Relaxed structures from a DFT study of interstitial H in amorphous InGaZnO4 of low density (5.24 g/cm³)

They can include metastable forms and reference structures, such as a clean host or a free molecule. Learned potentials proposed many of the starting structures, and made any amorphous part.

A periodic cell (24 Ga, 1 H, 24 In, 96 O and 24 Zn atoms, charge +1), relaxed in r2SCAN:
169
Lattice="13.4749 0 0 0 13.4749 0 0 0 13.4749" pbc="T T T"
O 8.26 3.539 0.182
In 7.02 5.28 0.196
O 2.6 5.522 0.206
Zn 11.687 6.021 0.193
O 10.272 7.266 0.247
O 9.479 12.1 0.292
O 5.417 7.191 0.361
O 10.922 1.302 0.524
O 1.281 8.806 0.527
O 11.395 4.154 0.672
Zn 10.8 9.117 0.723
O 13.345 0.029 0.902
In 1.169 6.821 1.009
O 2.894 0.535 1.121
Zn 0.391 10.215 1.419
O 8.902 9.369 1.488
In 9.744 2.844 1.553
O 1.107 3.678 1.606
Zn 9.07 7.326 1.862
Zn 8.855 12.879 1.922
Ga 1.372 13.187 1.858
O 7.536 6.254 2.017
O 12.768 6.373 2.017
Zn 11.919 0.711 2.141
O 5.654 4.698 2.082
O 12.106 9.565 2.053
Zn 5.533 6.816 2.194
H 5.037 3.969 2.251
O 8.824 1.16 2.44
In 12.723 4.184 2.361
O 1.426 11.452 2.382
O 7.248 11.722 2.362
O 2.319 6.478 2.721
Ga 3.467 1.042 2.875
Ga 8.383 10.355 2.938
O 11.71 2.462 2.957
In 2.265 4.37 3.226
O 9.428 3.968 3.264
O 3.679 2.787 3.399
In 7.45 4.611 3.435
In 11.893 7.792 3.378
O 1.844 0.387 3.531
O 10.031 6.972 3.511
O 9.67 11.623 3.537
O 4.986 0.317 3.595
In 11.72 10.976 3.668
Ga 6.174 12.397 3.682
O 12.37 12.944 3.65
O 4.954 7.522 3.846
Zn 8.092 1.527 4.149
O 6.772 2.863 4.221
Ga 3.184 7.091 4.202
O 0.302 4.374 4.272
O 8.026 9.247 4.372
O 5.496 10.839 4.392
In 1.367 11.982 4.488
O 11.043 9.332 4.643
O 0.135 10.284 4.574
Zn 5.103 2.222 4.711
In 10.807 3.179 4.734
O 3.109 5.36 4.902
O 13.112 7.33 5.041
O 7.408 13.148 5.014
In 6.131 8.71 5.087
O 7.955 5.624 5.176
Ga 9.671 6.26 5.201
O 2.373 8.302 5.277
O 9.544 1.736 5.426
O 11.173 5.146 5.383
Zn 9.153 12.165 5.409
Ga 12.986 5.564 5.528
Ga 0.609 8.817 5.531
In 12.258 0.25 5.616
Ga 9.492 9.213 5.602
O 12.397 2.245 5.894
Ga 4.564 11.098 5.935
O 2.905 11.772 5.888
Zn 0.606 3.064 6.108
O 0.515 12.853 6.246
O 5.377 1.453 6.532
Ga 3.38 4.589 6.502
O 9.763 7.641 6.465
O 4.681 9.38 6.527
O 2.501 2.914 6.636
O 5.189 4.336 6.619
O 10.637 12.864 6.596
Ga 6.564 0.066 6.66
O 9.162 10.645 6.668
O 6.751 7.653 6.804
O 0.222 4.804 6.999
In 6.961 5.549 7.041
Zn 2.924 8.612 7.126
O 5.676 12.009 7.102
O 0.986 9.156 7.325
In 9.619 1.163 7.362
In 2.053 12.56 7.628
Ga 5.711 2.876 7.68
O 7.452 3.319 7.766
O 7.846 0.268 7.938
O 2.775 5.608 7.909
O 8.9 5.603 7.986
Zn 5.678 8.505 8.122
Zn 10.155 11.367 8.17
Zn 9.12 7.453 8.281
Ga 2.736 2.349 8.425
O 10.228 2.824 8.54
Ga 1.097 5.066 8.599
Ga 8.826 3.999 8.812
O 3.759 8.224 8.778
O 2.343 0.653 8.95
O 3.617 11.536 8.892
Ga 5.449 11.524 8.891
O 4.439 2.82 9.037
O 6.11 5.907 9.013
In 0.155 9.842 8.995
O 10.106 0.156 9.281
O 1.432 3.357 9.269
O 6.265 9.909 9.275
O 11.79 10.883 9.279
O 0.854 11.806 9.293
In 4.128 6.258 9.394
O 12.655 1.167 9.533
O 0.251 6.316 9.557
Zn 12.552 12.761 9.552
O 8.914 11.305 9.742
Ga 8.248 13.051 9.725
Ga 10.951 1.737 9.85
O 8.933 8.328 9.924
O 6.39 12.658 9.949
Ga 7.886 9.844 10.183
Zn 0.563 2.101 10.443
O 8.32 4.19 10.539
Zn 3.623 9.01 10.578
In 2.62 12.339 10.561
Zn 7.043 5.702 10.679
O 3.273 5.097 10.865
O 13.366 8.96 10.91
In 4.558 3.424 11.146
O 4.944 7.713 11.126
Ga 0.559 6.972 11.164
Zn 5.789 0.333 11.292
O 8.282 0.443 11.438
O 2.635 10.416 11.407
In 11.803 10.469 11.409
O 10.422 2.162 11.542
O 6.092 2.136 11.59
O 2.167 7.759 11.623
O 11.872 12.648 11.645
In 8.12 2.591 11.804
O 4.046 13.257 11.814
O 1.375 0.076 11.898
Zn 9.306 7.842 11.923
O 7.452 9.697 12
O 0.051 2.898 12.089
O 5.692 4.935 12.096
O 7.788 6.703 12.197
Ga 1.353 9.44 12.266
O 3.025 2.591 12.352
Zn 6.374 8.158 12.414
O 10.304 9.572 12.372
In 10.097 0.11 12.471
In 3.989 6.394 12.472
O 13.411 6.197 12.718
Ga 13.409 12.749 12.714
Ga 2.924 0.834 12.774
Zn 11.808 2.749 12.848
O 0.032 10.878 12.848
In 1.531 3.931 13.009
Zn 8.599 10.53 13.232

A periodic cell (24 Ga, 1 H, 24 In, 96 O and 24 Zn atoms, charge +1), relaxed in HSE06:
169
Lattice="13.4749 0 0 0 13.4749 0 0 0 13.4749" pbc="T T T"
O 2.526 5.521 0.131
O 8.274 3.53 0.169
In 7.038 5.268 0.192
Zn 11.647 6.033 0.208
O 5.385 7.176 0.347
O 10.24 7.287 0.266
O 9.434 12.129 0.267
O 10.937 1.308 0.522
O 1.342 8.8 0.537
O 11.4 4.159 0.678
Zn 10.791 9.13 0.735
O 13.357 13.463 0.925
In 1.14 6.819 0.983
O 2.897 0.5 1.147
Zn 0.413 10.176 1.434
In 9.748 2.839 1.545
O 8.89 9.386 1.498
O 1.115 3.645 1.644
Zn 9.042 7.343 1.875
Zn 8.822 12.882 1.912
Ga 1.38 13.144 1.883
O 7.526 6.241 2.007
O 12.763 6.366 2.034
Zn 11.935 0.722 2.147
O 5.66 4.689 2.08
O 12.114 9.556 2.07
Zn 5.515 6.791 2.176
H 5.05 3.962 2.261
O 8.849 1.161 2.438
In 12.727 4.19 2.355
O 1.426 11.42 2.423
O 7.235 11.726 2.376
O 2.312 6.447 2.686
Ga 3.453 1.034 2.891
O 11.72 2.479 2.957
Ga 8.374 10.365 2.95
O 9.428 3.962 3.242
In 2.256 4.366 3.254
O 3.653 2.779 3.404
In 7.463 4.613 3.433
In 11.873 7.789 3.377
O 1.845 0.357 3.546
O 10.016 6.982 3.518
O 9.671 11.617 3.529
O 4.979 0.32 3.594
In 11.718 10.971 3.676
Ga 6.164 12.404 3.692
O 12.353 12.935 3.66
O 4.917 7.556 3.802
Zn 8.097 1.544 4.138
O 6.76 2.867 4.168
Ga 3.157 7.101 4.165
O 0.294 4.388 4.266
O 7.998 9.271 4.388
O 5.476 10.855 4.399
In 1.375 11.965 4.518
O 11.021 9.331 4.625
O 0.112 10.303 4.628
Zn 5.112 2.212 4.692
In 10.804 3.182 4.722
O 3.102 5.38 4.896
O 13.088 7.34 5.033
O 7.404 13.155 5.016
In 6.087 8.717 5.058
O 7.967 5.596 5.182
Ga 9.665 6.263 5.205
O 2.345 8.29 5.262
O 11.164 5.144 5.368
Zn 9.163 12.173 5.396
O 9.501 1.816 5.45
Ga 12.969 5.575 5.511
Ga 0.592 8.814 5.541
In 12.293 0.252 5.609
Ga 9.481 9.217 5.599
O 12.395 2.241 5.875
Ga 4.566 11.113 5.95
O 2.909 11.788 5.911
Zn 0.59 3.087 6.117
O 0.534 12.865 6.258
O 5.396 1.472 6.526
Ga 3.372 4.617 6.499
O 9.75 7.647 6.464
O 4.66 9.392 6.514
O 2.494 2.947 6.641
O 5.175 4.368 6.635
O 10.645 12.91 6.555
Ga 6.572 0.079 6.664
O 6.674 7.628 6.738
O 9.206 10.661 6.659
O 0.208 4.834 6.986
In 6.968 5.564 7.042
Zn 2.917 8.593 7.117
O 5.68 12.026 7.106
In 9.625 1.164 7.344
O 0.966 9.117 7.339
In 2.079 12.598 7.637
Ga 5.698 2.899 7.67
O 7.426 3.364 7.769
O 7.856 0.286 7.936
O 2.766 5.637 7.907
O 8.909 5.604 7.994
Zn 5.675 8.507 8.097
Zn 10.172 11.384 8.175
Zn 9.216 7.427 8.316
Ga 2.739 2.372 8.423
O 10.206 2.809 8.539
Ga 1.084 5.11 8.576
Ga 8.819 3.997 8.804
O 3.77 8.201 8.765
O 2.367 0.676 8.933
Ga 5.474 11.522 8.893
O 3.645 11.564 8.904
O 4.442 2.828 9.037
O 6.131 5.941 9.012
In 0.16 9.878 8.978
O 1.43 3.4 9.233
O 6.302 9.905 9.241
O 10.116 0.143 9.252
O 11.813 10.91 9.284
O 0.884 11.818 9.284
In 4.151 6.243 9.384
O 12.644 1.194 9.551
O 0.192 6.283 9.577
Zn 12.603 12.783 9.588
O 8.921 11.304 9.735
Ga 8.265 13.05 9.717
Ga 10.926 1.723 9.842
O 8.987 8.338 9.932
O 6.418 12.65 9.949
Ga 7.908 9.836 10.172
Zn 0.477 2.255 10.401
O 8.322 4.167 10.534
Zn 3.59 8.959 10.572
In 2.645 12.306 10.578
Zn 7.044 5.678 10.685
O 3.338 5.062 10.847
O 13.362 8.993 10.873
O 4.919 7.677 11.128
In 4.586 3.392 11.153
Ga 0.502 7.002 11.154
Zn 5.815 0.297 11.317
O 8.327 0.454 11.421
O 2.636 10.392 11.403
In 11.81 10.461 11.401
O 10.439 2.157 11.538
O 6.113 2.108 11.578
O 2.13 7.751 11.591
O 11.895 12.636 11.666
In 8.126 2.582 11.801
O 4.082 13.202 11.833
Zn 9.298 7.852 11.935
O 7.468 9.667 11.985
O 1.428 13.452 11.961
O 0.077 2.917 12.12
O 5.706 4.898 12.119
O 7.781 6.692 12.2
Ga 1.357 9.424 12.271
O 3.087 2.528 12.394
Zn 6.354 8.14 12.402
O 10.32 9.594 12.384
In 10.121 0.114 12.477
In 3.992 6.349 12.464
O 13.317 6.359 12.729
Ga 13.428 12.703 12.743
Ga 2.96 0.764 12.799
Zn 11.809 2.767 12.843
O 0.021 10.835 12.863
In 1.603 3.809 13.089
Zn 8.591 10.529 13.229

A periodic cell (24 Ga, 24 In, 96 O and 24 Zn atoms), relaxed in r2SCAN:
168
Lattice="13.4749 0 0 0 13.4749 0 0 0 13.4749" pbc="T T T"
O 8.278 3.514 0.19
O 2.572 5.526 0.194
Zn 11.7 6.024 0.194
O 10.31 7.294 0.218
In 6.932 5.176 0.309
O 9.457 12.116 0.297
O 5.217 7.406 0.398
O 10.913 1.317 0.538
O 1.235 8.817 0.525
O 11.429 4.165 0.692
Zn 10.802 9.15 0.701
O 13.296 0.019 0.933
In 1.173 6.834 1.008
O 2.86 0.539 1.152
Zn 0.357 10.224 1.427
O 8.919 9.402 1.474
In 9.746 2.876 1.586
O 1.156 3.653 1.601
Zn 9.075 7.341 1.8
Zn 8.835 12.882 1.938
Ga 1.337 13.177 1.869
O 5.619 4.728 2.034
O 7.551 6.332 1.991
O 12.781 6.385 2.01
O 12.075 9.593 2.064
Zn 11.881 0.721 2.188
Zn 5.487 6.723 2.162
O 7.227 11.711 2.349
In 12.788 4.185 2.373
O 1.363 11.452 2.419
O 8.86 1.158 2.472
O 2.32 6.481 2.724
Ga 3.418 1.017 2.923
O 11.683 2.507 2.947
Ga 8.379 10.358 2.936
In 2.419 4.379 3.149
O 9.315 3.946 3.314
In 7.281 4.6 3.389
In 11.873 7.804 3.361
O 1.775 0.382 3.545
O 10.03 6.961 3.459
O 4.959 0.297 3.591
O 3.569 2.697 3.59
O 9.633 11.64 3.566
In 11.669 10.991 3.697
Ga 6.153 12.387 3.668
O 12.324 12.966 3.732
O 4.928 7.571 3.81
Zn 8.115 1.56 4.162
Ga 3.192 7.097 4.202
O 0.369 4.414 4.254
O 6.797 2.866 4.397
O 7.993 9.263 4.368
O 5.428 10.851 4.383
In 1.228 12.042 4.532
O 10.991 9.321 4.632
O 0.073 10.298 4.615
Zn 5.104 2.198 4.712
In 10.784 3.193 4.735
O 3.234 5.354 4.884
O 13.063 7.343 5.036
In 6.076 8.763 5.036
O 7.376 13.133 4.988
O 7.865 5.667 5.12
Ga 9.611 6.236 5.115
O 11.154 5.161 5.35
O 2.313 8.254 5.289
O 9.606 1.68 5.443
Ga 12.979 5.567 5.495
Ga 0.566 8.818 5.537
Zn 9.113 12.179 5.47
Ga 9.451 9.194 5.607
In 12.138 0.306 5.715
O 12.446 2.298 5.825
Ga 4.452 11.101 5.906
O 2.811 11.814 5.896
Zn 0.668 3.106 6.018
O 0.415 12.887 6.323
O 9.691 7.592 6.433
Ga 3.462 4.579 6.49
O 4.58 9.379 6.482
Ga 6.514 0.003 6.629
O 5.361 1.418 6.566
O 2.542 2.939 6.645
O 5.287 4.301 6.686
O 9.145 10.617 6.681
O 10.551 12.897 6.696
O 6.701 7.761 6.811
O 0.253 4.835 6.964
In 6.881 5.691 6.981
Zn 2.862 8.548 7.134
O 5.578 11.979 7.078
O 0.939 9.14 7.334
In 9.383 1.282 7.427
Ga 5.785 2.812 7.722
In 2.006 12.612 7.656
O 7.859 13.432 7.846
O 8.777 5.538 7.911
O 2.841 5.634 7.875
O 7.586 2.835 7.967
Zn 5.597 8.639 8.087
Zn 9.054 7.411 8.25
Zn 10.104 11.44 8.166
Ga 2.758 2.38 8.434
O 10.269 2.904 8.536
Ga 1.142 5.109 8.55
Ga 8.781 3.985 8.829
O 3.73 8.249 8.784
O 3.582 11.595 8.912
Ga 5.412 11.584 8.892
O 2.288 0.706 8.98
O 6.128 5.81 9.024
In 0.127 9.865 8.996
O 4.466 2.816 9.052
O 9.984 0.253 9.316
O 1.451 3.41 9.254
O 6.236 9.972 9.282
O 11.768 10.922 9.279
O 0.841 11.818 9.326
In 4.169 6.288 9.408
O 12.62 1.179 9.53
O 0.305 6.364 9.516
Zn 12.556 12.779 9.565
Ga 10.923 1.777 9.841
O 8.907 11.297 9.788
Ga 8.208 13.034 9.752
O 8.858 8.274 9.902
O 6.342 12.726 9.949
Ga 7.864 9.826 10.182
Zn 0.533 2.16 10.382
O 8.325 4.237 10.56
Zn 3.622 9.011 10.609
In 2.607 12.352 10.602
Zn 7.026 5.737 10.745
O 3.265 5.131 10.859
O 13.348 8.975 10.907
Ga 0.568 6.978 11.15
O 4.96 7.705 11.088
In 4.543 3.459 11.159
Zn 5.787 0.374 11.344
O 2.63 10.424 11.43
In 11.769 10.491 11.399
O 8.226 0.442 11.482
O 10.404 2.178 11.549
O 6.085 2.183 11.613
O 2.159 7.784 11.633
O 11.844 12.671 11.653
In 8.12 2.611 11.802
O 4.043 13.275 11.85
O 1.37 0.051 11.955
Zn 9.248 7.834 11.954
O 7.442 9.678 12.001
O 0.03 2.903 12.061
O 5.66 4.971 12.132
O 2.999 2.594 12.336
O 7.735 6.702 12.289
Ga 1.325 9.455 12.267
O 10.272 9.584 12.35
In 10.067 0.137 12.485
In 3.975 6.43 12.491
Zn 6.337 8.167 12.497
O 13.415 6.191 12.692
Ga 13.371 12.758 12.737
Ga 2.907 0.849 12.805
O 13.468 10.884 12.849
Zn 11.798 2.753 12.86
In 1.509 3.938 12.993
Zn 8.579 10.547 13.223

A periodic cell (24 Ga, 1 H, 24 In, 96 O and 24 Zn atoms, charge -1), relaxed in r2SCAN:
169
Lattice="13.4749 0 0 0 13.4749 0 0 0 13.4749" pbc="T T T"
O 8.31 3.591 0.117
In 7.142 5.475 0.165
O 9.411 12.252 0.178
O 10.856 1.364 0.449
Zn 12.136 5.833 0.435
O 2.941 5.416 0.514
O 5.614 7.277 0.52
O 1.061 8.748 0.523
O 13.289 0.191 0.786
O 10.575 6.8 0.751
Zn 10.516 8.688 0.894
O 2.816 0.483 1.037
O 11.707 3.96 0.984
In 1.416 6.856 1.215
O 8.777 9.415 1.356
Zn 0.207 10.172 1.419
In 9.704 2.847 1.51
Ga 1.232 13.169 1.787
O 1.474 3.693 1.866
O 7.784 5.953 2.019
Zn 8.916 12.813 1.95
Zn 11.706 0.648 2.061
O 11.98 9.403 2.072
Zn 9.683 5.947 2.24
O 1.402 11.407 2.218
O 13.119 6.276 2.276
Zn 5.212 6.951 2.334
O 7.263 11.706 2.334
O 9.352 1.036 2.61
In 13.072 3.929 2.643
O 5.291 5.013 2.557
O 2.929 6.887 2.627
In 3.292 4.511 2.708
Ga 3.409 0.931 2.814
Ga 8.358 10.265 2.874
O 9.649 4.096 3.154
O 12.47 12.749 3.307
O 12.086 2.084 3.367
O 3.75 2.589 3.432
O 9.682 11.5 3.445
O 4.932 0.143 3.507
O 1.786 0.299 3.456
In 7.173 4.616 3.488
In 11.983 7.71 3.474
O 6.911 2.624 3.641
In 11.723 10.88 3.636
Ga 6.197 12.328 3.671
O 10.165 6.854 3.859
Zn 8.33 1.491 4.181
O 5.042 7.538 4.173
In 1.387 11.825 4.331
Zn 5.314 2.022 4.428
Ga 3.247 7.097 4.41
O 8.059 9.284 4.403
O 0.233 10.072 4.418
O 5.516 10.804 4.458
O 13.08 4.255 4.683
In 10.901 3.318 4.798
O 2.91 5.294 4.771
O 11.154 9.315 4.76
O 7.475 13.133 4.914
In 12.415 0.477 5.041
O 7.778 5.604 5.225
O 13.043 7.276 5.287
In 6.199 8.818 5.261
Zn 9.225 12.159 5.304
Ga 9.502 6.236 5.512
O 2.351 8.213 5.497
O 9.304 2.292 5.593
Ga 0.589 8.77 5.638
Ga 9.545 9.24 5.579
O 2.84 11.69 5.832
Ga 12.634 5.606 5.907
O 0.427 12.821 5.949
O 10.73 13.111 5.95
O 10.862 5.092 5.963
Ga 4.535 11.132 5.97
O 5.594 1.514 6.3
O 12.129 2.103 6.291
Zn 0.31 3.071 6.328
Ga 3.163 4.527 6.394
Ga 6.726 0.11 6.589
O 9.71 7.746 6.563
O 2.255 2.898 6.671
O 4.984 4.362 6.652
O 4.69 9.459 6.707
O 9.22 10.698 6.657
O 6.88 7.803 6.958
O 5.676 12.139 7.031
In 6.747 5.597 7.094
In 10.054 1.208 7.165
O 13.45 4.768 7.289
Zn 2.907 8.767 7.284
O 0.948 9.337 7.376
In 1.792 12.503 7.478
Ga 5.561 2.828 7.598
O 8.109 0.359 7.737
O 7.174 3.558 7.903
O 2.664 5.528 7.893
O 8.724 5.721 7.957
Zn 8.637 7.634 8.162
Zn 9.992 10.889 8.35
Ga 2.645 2.232 8.395
Zn 5.625 8.428 8.361
O 10.112 2.885 8.564
Ga 8.739 4.083 8.74
Ga 1.056 4.973 8.729
O 2.106 0.561 8.827
O 3.494 11.582 8.758
Ga 5.321 11.678 8.802
O 4.406 2.311 8.931
O 3.627 8.171 8.935
O 6.014 6.45 9.02
O 10.337 0.191 9.131
In 0.037 9.851 9.079
O 0.62 11.861 9.194
O 6.05 10.063 9.332
O 1.554 3.314 9.439
In 3.962 6.163 9.427
O 11.608 10.765 9.37
Zn 12.272 12.826 9.5
Ga 8.304 13.225 9.505
O 12.675 1.267 9.651
H 4.863 4.489 9.69
O 8.75 8.648 9.747
O 6.375 12.878 9.697
Ga 10.975 1.877 9.828
O 0.376 6.218 9.825
O 8.801 11.46 9.784
Ga 7.654 10.095 10.203
In 2.453 12.371 10.412
O 8.223 4.347 10.484
Zn 0.631 2.043 10.601
Zn 6.927 5.832 10.633
Zn 3.586 9.049 10.708
Zn 5.644 0.517 10.994
O 13.293 9.112 10.977
In 4.557 3.483 11.137
O 2.905 5.384 11.147
O 8.375 0.636 11.168
O 4.972 7.872 11.327
O 2.459 10.468 11.346
Ga 1.242 6.387 11.363
O 10.472 2.312 11.533
In 11.74 10.445 11.548
O 6.086 2.195 11.635
Zn 9.14 8.08 11.595
O 11.8 12.642 11.615
O 3.966 13.314 11.599
In 8.121 2.712 11.708
O 1.316 0.139 11.812
O 2.244 7.842 11.852
O 7.427 9.859 12.017
O 7.819 6.847 12.108
O 5.688 5.043 12.166
In 10.066 0.212 12.343
O 0.183 2.866 12.261
Ga 1.214 9.421 12.263
O 3.098 2.619 12.373
O 10.3 9.352 12.462
Zn 6.413 8.333 12.554
Ga 2.909 0.826 12.702
In 4.114 6.5 12.656
Ga 13.357 12.799 12.662
Zn 11.913 2.725 12.911
O 13.423 10.953 12.942
O 0.399 5.816 12.962
In 1.64 3.922 13.231
Zn 8.662 10.579 13.263

A periodic cell (24 Ga, 1 H, 24 In, 96 O and 24 Zn atoms, charge -1), relaxed in HSE06:
169
Lattice="13.4749 0 0 0 13.4749 0 0 0 13.4749" pbc="T T T"
O 8.357 3.581 0.097
In 7.186 5.466 0.15
O 9.371 12.262 0.168
Zn 12.123 5.829 0.411
O 10.906 1.327 0.486
O 2.919 5.438 0.511
O 5.609 7.276 0.514
O 1.066 8.726 0.493
O 10.562 6.791 0.747
O 13.391 0.128 0.786
O 11.751 3.95 0.93
Zn 10.508 8.678 0.89
O 2.885 0.443 1.02
In 1.388 6.847 1.203
O 8.785 9.427 1.367
Zn 0.224 10.139 1.41
In 9.722 2.823 1.503
Ga 1.342 13.08 1.76
O 1.44 3.737 1.87
Zn 8.873 12.837 1.936
Zn 11.886 0.645 2.03
O 7.805 5.82 2.016
O 11.988 9.398 2.074
Zn 9.704 5.889 2.248
O 1.433 11.34 2.248
O 13.097 6.289 2.26
Zn 5.04 7.02 2.287
O 7.246 11.696 2.35
O 9.141 1.1 2.544
In 13.023 3.932 2.628
O 5.177 5.091 2.585
O 2.878 6.927 2.633
In 3.225 4.502 2.749
Ga 3.445 0.921 2.797
Ga 8.357 10.277 2.88
O 9.897 4.075 3.113
O 12.489 12.72 3.337
O 1.845 0.243 3.425
O 12.141 2.043 3.374
O 3.733 2.585 3.416
O 9.679 11.518 3.437
O 4.971 0.171 3.497
In 6.98 4.729 3.541
In 11.959 7.707 3.458
In 11.71 10.872 3.624
Ga 6.205 12.334 3.692
O 6.856 2.753 3.769
O 10.137 6.878 3.835
Zn 8.28 1.58 4.177
O 5.003 7.585 4.156
Ga 3.22 7.116 4.414
O 8.033 9.306 4.409
In 1.372 11.828 4.352
Zn 5.277 2.023 4.464
O 0.201 10.107 4.473
O 5.502 10.826 4.481
O 13.072 4.269 4.657
O 11.123 9.31 4.724
In 10.942 3.307 4.813
O 2.901 5.315 4.786
O 7.47 13.152 4.93
In 12.408 0.47 5.052
O 7.765 5.627 5.233
O 13.02 7.287 5.258
In 6.175 8.827 5.258
Zn 9.23 12.18 5.296
Ga 9.501 6.244 5.475
O 2.318 8.211 5.505
O 9.341 2.282 5.577
Ga 0.561 8.772 5.646
Ga 9.53 9.243 5.567
O 10.858 5.108 5.944
Ga 12.625 5.618 5.882
O 2.827 11.693 5.852
Ga 4.522 11.14 5.993
O 0.457 12.876 5.951
O 10.732 13.125 5.969
O 5.574 1.507 6.334
O 12.153 2.11 6.278
Zn 0.327 3.094 6.302
Ga 3.173 4.549 6.408
O 9.688 7.744 6.541
Ga 6.721 0.113 6.602
O 4.994 4.385 6.646
O 9.247 10.707 6.64
O 2.273 2.919 6.665
O 4.671 9.459 6.7
O 6.857 7.805 6.949
O 5.676 12.141 7.044
In 6.76 5.609 7.112
In 10.035 1.212 7.166
O 0.003 4.801 7.249
Zn 2.886 8.755 7.289
O 0.91 9.272 7.399
In 1.806 12.547 7.479
Ga 5.561 2.85 7.597
O 8.1 0.372 7.751
O 7.179 3.567 7.888
O 2.68 5.527 7.918
O 8.717 5.721 7.996
Zn 8.646 7.634 8.152
Zn 9.999 10.92 8.338
Ga 2.649 2.253 8.39
Zn 5.611 8.433 8.353
O 10.104 2.873 8.575
Ga 8.735 4.074 8.746
Ga 1.048 4.986 8.713
O 2.131 0.579 8.825
O 3.513 11.608 8.766
Ga 5.336 11.683 8.815
O 4.399 2.37 8.929
O 3.633 8.156 8.928
O 6.01 6.436 9.022
O 10.333 0.188 9.118
In 0.025 9.879 9.066
O 0.641 11.867 9.17
O 6.06 10.064 9.328
O 1.528 3.322 9.406
In 3.972 6.16 9.446
O 11.616 10.789 9.371
Zn 12.28 12.827 9.503
Ga 8.311 13.225 9.513
O 12.664 1.262 9.664
O 8.754 8.647 9.74
O 6.391 12.872 9.718
Ga 10.963 1.857 9.832
H 4.917 4.496 9.758
O 0.349 6.183 9.839
O 8.795 11.457 9.765
Ga 7.662 10.09 10.195
In 2.471 12.356 10.412
O 8.208 4.302 10.487
Zn 0.618 2.073 10.579
Zn 6.925 5.803 10.636
Zn 3.57 9.021 10.707
O 13.285 9.135 10.95
Zn 5.677 0.465 11.062
O 2.912 5.387 11.145
O 8.41 0.634 11.177
In 4.592 3.457 11.167
O 4.954 7.836 11.328
O 2.462 10.463 11.344
Ga 1.243 6.372 11.355
O 10.496 2.274 11.549
In 11.741 10.438 11.544
Zn 9.143 8.077 11.579
O 11.807 12.627 11.637
O 3.974 13.297 11.605
O 6.101 2.163 11.668
In 8.125 2.687 11.723
O 1.343 0.102 11.81
O 2.221 7.841 11.814
O 7.431 9.843 12.005
O 7.822 6.836 12.103
O 5.704 5.019 12.206
Ga 1.207 9.412 12.24
O 0.225 2.828 12.277
In 10.086 0.206 12.374
O 3.117 2.619 12.393
Zn 6.401 8.322 12.536
O 10.305 9.355 12.453
Ga 13.384 12.767 12.649
Ga 2.919 0.821 12.69
In 4.128 6.466 12.658
Zn 11.935 2.709 12.895
O 0.4 5.803 12.948
O 13.425 10.929 12.934
In 1.645 3.922 13.24
Zn 8.65 10.571 13.268
